Relaxed structures from a DFT study of Ti on Zr's site in HfZrO4 (P-1)

They can include metastable forms and reference structures, such as a clean host or a free molecule. Learned potentials proposed many of the starting structures, and made any amorphous part.

A periodic cell (Hf12O48TiZr11, charge -1, net moment 1 μB), relaxed in DD-RSH-CAM:
72
Lattice="-6.0065 5.1987 -5.2178 -6.0416 -5.2094 -5.2139 -3.3502 0.0228 10.493" pbc="T T T"
O -8.559 -0.92 -7.045
Ti -10.218 0.234 -6.766
Hf -7.377 -2.372 -6.311
Hf -7.382 2.799 -6.289
O -9.065 1.695 -5.967
O -10.921 -1.26 -5.313
O -6.249 -3.939 -5.092
O -11.392 1.3 -5.05
O -6.236 1.268 -5.074
O -8.107 -1.715 -4.421
O -8.104 3.5 -4.428
Hf -9.833 -2.797 -4.113
Hf -9.803 2.371 -4.123
Zr -12.033 -0.205 -3.687
Zr -6.919 -0.227 -3.678
O -8.602 0.901 -3.349
O -10.484 -1.334 -2.699
O -5.347 -1.341 -2.724
O -5.347 3.856 -2.732
O -5.833 -3.857 -2.488
O -5.785 1.349 -2.458
O -10.915 1.342 -2.437
O -12.806 -0.898 -1.798
O -7.66 -0.906 -1.802
O -2.538 -0.899 -1.83
O -7.661 4.307 -1.812
Zr -14.497 0.23 -1.473
Zr -9.34 0.235 -1.471
Zr -4.227 0.229 -1.502
Hf -6.447 -2.416 -1.071
Hf -6.423 2.865 -1.067
O -3.028 1.706 -0.764
O -8.184 -3.491 -0.743
O -8.147 1.716 -0.734
O -10.046 -1.261 -0.085
O -4.912 -1.258 -0.112
O -10.473 1.29 0.185
O -5.346 1.283 0.154
O -12.367 -1.689 0.821
O -7.234 -1.689 0.807
O -7.213 3.531 0.799
Hf -8.936 -2.802 1.129
Hf -8.909 2.403 1.128
Zr -6.029 -0.218 1.545
Zr -0.877 -0.202 1.546
Zr -11.192 -0.206 1.61
O -2.599 0.912 1.848
O -7.736 -4.28 1.874
O -12.88 0.907 1.916
O -7.715 0.923 1.879
O -9.591 -1.324 2.533
O -4.477 -1.333 2.506
O -9.583 3.882 2.519
O -10.053 -3.841 2.785
O -10.029 1.361 2.799
O -4.907 1.361 2.769
O -6.781 -0.892 3.432
Zr -3.337 0.238 3.717
Zr -8.47 0.245 3.758
Hf -5.582 -2.379 4.172
Hf -5.568 2.844 4.166
O -7.279 -3.497 4.504
O -7.268 1.721 4.494
O -4.025 -1.254 5.121
O -9.136 3.95 5.146
O -9.151 -1.249 5.151
O -4.457 1.288 5.384
O -6.335 -1.693 6.049
Hf -8.05 -2.815 6.384
Hf -8.034 2.418 6.372
Zr -5.141 -0.204 6.785
O -6.83 0.928 7.107

A periodic cell (Hf12O48TiZr11, charge -2, net moment 2 μB), relaxed in DD-RSH-CAM:
72
Lattice="-6.0065 5.1987 -5.2178 -6.0416 -5.2094 -5.2139 -3.3502 0.0228 10.493" pbc="T T T"
O -8.5 -0.936 -7.063
Ti -10.296 0.2 -6.759
Hf -7.37 -2.374 -6.309
Hf -7.39 2.805 -6.273
O -9.034 1.764 -5.955
O -10.969 -1.34 -5.237
O -6.242 -3.956 -5.119
O -6.234 1.261 -5.072
O -11.444 1.323 -5.014
O -8.104 -1.733 -4.406
O -8.093 3.512 -4.405
Hf -9.784 2.355 -4.153
Hf -9.842 -2.801 -4.112
Zr -12.035 -0.211 -3.69
Zr -6.916 -0.241 -3.676
O -8.6 0.887 -3.347
O -10.478 -1.337 -2.678
O -5.328 -1.343 -2.721
O -5.4 3.795 -2.741
O -5.93 -3.82 -2.552
O -5.79 1.319 -2.45
O -10.909 1.326 -2.429
O -12.804 -0.897 -1.797
O -7.651 -0.911 -1.8
O -2.521 -0.873 -1.83
O -7.667 4.315 -1.795
Zr -14.503 0.229 -1.477
Zr -9.338 0.22 -1.463
Zr -4.229 0.22 -1.496
Hf -6.436 -2.436 -1.072
Hf -6.435 2.855 -1.059
O -8.196 -3.486 -0.756
O -3.04 1.714 -0.772
O -8.149 1.708 -0.736
O -10.051 -1.265 -0.079
O -4.907 -1.266 -0.113
O -10.471 1.293 0.173
O -5.352 1.256 0.152
O -12.375 -1.698 0.825
O -7.24 -1.686 0.808
O -7.251 3.538 0.804
Hf -8.933 -2.799 1.121
Hf -8.918 2.397 1.126
Zr -6.031 -0.23 1.536
Zr -0.869 -0.197 1.547
Zr -11.211 -0.2 1.621
O -12.843 0.948 1.843
O -2.625 0.88 1.838
O -7.749 -4.29 1.867
O -7.717 0.92 1.874
O -9.55 -1.33 2.528
O -4.482 -1.345 2.504
O -9.587 3.887 2.509
O -10.06 -3.837 2.771
O -10.02 1.366 2.799
O -4.919 1.363 2.767
O -6.773 -0.886 3.429
Zr -3.34 0.235 3.713
Zr -8.471 0.235 3.755
Hf -5.58 -2.381 4.169
Hf -5.57 2.841 4.176
O -7.29 -3.478 4.465
O -7.272 1.718 4.484
O -4.027 -1.254 5.116
O -9.119 3.951 5.144
O -9.155 -1.246 5.152
O -4.465 1.289 5.382
O -6.34 -1.68 6.038
Hf -8.049 -2.827 6.373
Hf -8.047 2.409 6.369
Zr -5.149 -0.202 6.775
O -6.837 0.926 7.105

A periodic cell (Hf12O48TiZr11, charge +1, net moment 1 μB), relaxed in DD-RSH-CAM:
72
Lattice="-6.0065 5.1987 -5.2178 -6.0416 -5.2094 -5.2139 -3.3502 0.0228 10.493" pbc="T T T"
O -8.689 -0.865 -7.001
Ti -10.324 0.009 -6.89
Hf -7.383 -2.392 -6.286
O -9.056 1.598 -6.04
O -10.93 -1.209 -5.411
O -6.274 -3.907 -5.073
O -6.254 1.283 -5.098
O -11.347 1.312 -5.049
O -8.112 3.482 -4.464
O -8.124 -1.711 -4.432
Hf -9.829 -2.81 -4.112
Hf -9.852 2.416 -4.045
Zr -12.042 -0.183 -3.699
Zr -6.932 -0.226 -3.684
O -8.624 0.906 -3.418
O -5.369 -1.371 -2.71
O -10.494 -1.325 -2.744
O -5.278 3.908 -2.714
O -5.782 1.363 -2.479
O -5.784 -3.937 -2.423
O -10.912 1.362 -2.428
O -2.556 -0.966 -1.829
O -12.791 -0.881 -1.797
O -7.663 -0.9 -1.816
O -7.659 4.284 -1.843
Zr -9.35 0.211 -1.49
Zr -4.23 0.213 -1.499
Zr -14.461 0.261 -1.47
Hf -6.466 2.823 -1.063
Hf -6.453 -2.421 -1.048
O -3.033 1.697 -0.773
O -8.174 -3.507 -0.73
O -8.17 1.711 -0.748
O -10.043 -1.264 -0.102
O -4.89 -1.277 -0.097
O -5.351 1.286 0.147
O -10.486 1.278 0.19
O -12.351 -1.693 0.842
O -7.238 -1.683 0.804
O -7.193 3.517 0.797
Hf -8.949 -2.796 1.129
Hf -8.908 2.398 1.124
Zr -0.928 -0.201 1.525
Zr -11.188 -0.183 1.573
Zr -6.051 -0.204 1.552
O -7.727 -4.262 1.883
O -7.728 0.917 1.881
O -2.596 0.92 1.853
O -12.909 0.874 1.959
O -4.48 -1.323 2.531
O -9.559 3.888 2.548
O -9.68 -1.312 2.552
O -10.048 -3.841 2.799
O -10.037 1.377 2.794
O -4.898 1.362 2.773
O -6.795 -0.897 3.433
Zr -3.341 0.24 3.741
Zr -8.476 0.234 3.758
Hf -5.59 -2.37 4.198
Hf -5.568 2.844 4.156
Hf -10.595 2.889 4.181
O -7.273 -3.496 4.538
O -7.276 1.726 4.499
O -4.021 -1.256 5.146
O -9.162 -1.245 5.159
O -9.114 3.975 5.165
O -4.456 1.285 5.392
O -6.341 -1.701 6.067
Hf -8.053 -2.807 6.397
Hf -8 2.389 6.361
Zr -5.138 -0.21 6.789
O -6.828 0.904 7.114
